Relaxed crystal structures

Mg2TiGeO6 (R3), relaxed in r2SCAN:
{"group": "R3", "cell": {"a": 5.008, "c": 13.769}, "sites": [["Mg", "3a", 0, 0, 0.357], ["Mg", "3a", 0, 0, 0.6437], ["Ti", "3a", 0, 0, 0.1488], ["Ge", "3a", 0, 0, 0.8529], ["O", "9b", 0.322, 0.0298, 0.2486], ["O", "9b", 0.6944, 0.9856, 0.7583]]}

TiGe7O16 (Cmmm), relaxed in r2SCAN:
{"group": "Cmmm", "cell": {"a": 6.282, "b": 6.262, "c": 11.538}, "sites": [["Ti", "2a", 0, 0, 0], ["Ge", "4k", 0, 0, 0.2525], ["Ge", "2d", 0, 0, 0.5], ["Ge", "4l", 0, 0.5, 0.1268], ["Ge", "4l", 0, 0.5, 0.3757], ["O", "4g", 0.3105, 0, 0], ["O", "8o", 0.3055, 0, 0.2515], ["O", "4h", 0.3065, 0, 0.5], ["O", "8n", 0, 0.197, 0.1295], ["O", "8n", 0, 0.1938, 0.3763]]}

TiGe7O16 (Fmmm), relaxed in r2SCAN:
{"group": "Fmmm", "cell": {"a": 12.553, "b": 12.528, "c": 5.77}, "sites": [["Ti", "4a", 0, 0, 0], ["Ge", "4b", 0, 0, 0.5], ["Ge", "8e", 0.25, 0.25, 0], ["Ge", "8d", 0.25, 0, 0.25], ["Ge", "8c", 0, 0.25, 0.25], ["O", "8g", 0.1564, 0, 0], ["O", "8g", 0.3483, 0, 0], ["O", "16o", 0.0971, 0.248, 0], ["O", "16m", 0, 0.0987, 0.2559], ["O", "16k", 0.25, 0.1531, 0.25]]}

TiGe7O16 (Cmmm), relaxed in r2SCAN:
{"group": "Cmmm", "cell": {"a": 12.566, "b": 12.552, "c": 2.876}, "sites": [["Ti", "2a", 0, 0, 0], ["Ge", "2b", 0.5, 0, 0], ["Ge", "4e", 0.25, 0.25, 0], ["Ge", "4h", 0.2527, 0, 0.5], ["Ge", "4j", 0, 0.2529, 0.5], ["O", "4g", 0.1572, 0, 0], ["O", "4g", 0.3491, 0, 0], ["O", "8p", 0.0971, 0.2526, 0], ["O", "4j", 0, 0.1014, 0.5], ["O", "4j", 0, 0.4039, 0.5], ["O", "8q", 0.2494, 0.1532, 0.5]]}

TiSn7O16 (Cmmm), relaxed in r2SCAN:
{"group": "Cmmm", "cell": {"a": 6.698, "b": 6.705, "c": 12.697}, "sites": [["Ti", "2a", 0, 0, 0], ["Sn", "4k", 0, 0, 0.2464], ["Sn", "2d", 0, 0, 0.5], ["Sn", "4l", 0, 0.5, 0.1218], ["Sn", "4l", 0, 0.5, 0.3739], ["O", "4g", 0.2973, 0, 0], ["O", "8o", 0.3058, 0, 0.2476], ["O", "4h", 0.3058, 0, 0.5], ["O", "8n", 0, 0.1909, 0.1182], ["O", "8n", 0, 0.194, 0.3733]]}

TiGe7O16 (P2/m), relaxed in r2SCAN:
{"group": "P2/m", "cell": {"a": 17.767, "b": 2.876, "c": 4.436, "beta": 89.94}, "sites": [["Ti", "1a", 0, 0, 0], ["Ge", "2m", 0.2528, 0, 0.0009], ["Ge", "1d", 0.5, 0, 0], ["Ge", "2n", 0.1293, 0.5, 0.4999], ["Ge", "2n", 0.3764, 0.5, 0.5005], ["O", "2m", 0.0813, 0, 0.3065], ["O", "2m", 0.328, 0, 0.3087], ["O", "2m", 0.5752, 0, 0.3077], ["O", "2m", 0.8227, 0, 0.3037], ["O", "2n", 0.0506, 0.5, 0.795], ["O", "2n", 0.3012, 0.5, 0.8087], ["O", "2n", 0.5484, 0.5, 0.8079], ["O", "2n", 0.7954, 0.5, 0.8058]]}

TiGe7O16 (P2), relaxed in r2SCAN:
{"group": "P2", "cell": {"a": 8.701, "b": 5.342, "c": 4.786, "beta": 89.48}, "sites": [["Ti", "1a", 0, 0.1719, 0], ["Ge", "1c", 0.5, 0.1587, 0], ["Ge", "1b", 0, 0.8366, 0.5], ["Ge", "1d", 0.5, 0.8439, 0.5], ["Ge", "2e", 0.2523, 0.661, 0.0054], ["Ge", "2e", 0.254, 0.3434, 0.5049], ["O", "2e", 0.1418, 0.3869, 0.1782], ["O", "2e", 0.633, 0.388, 0.1676], ["O", "2e", 0.1182, 0.1103, 0.664], ["O", "2e", 0.6142, 0.1145, 0.6696], ["O", "2e", 0.1345, 0.6091, 0.6777], ["O", "2e", 0.6314, 0.6161, 0.6671], ["O", "2e", 0.116, 0.8793, 0.1741], ["O", "2e", 0.6161, 0.889, 0.1686]]}
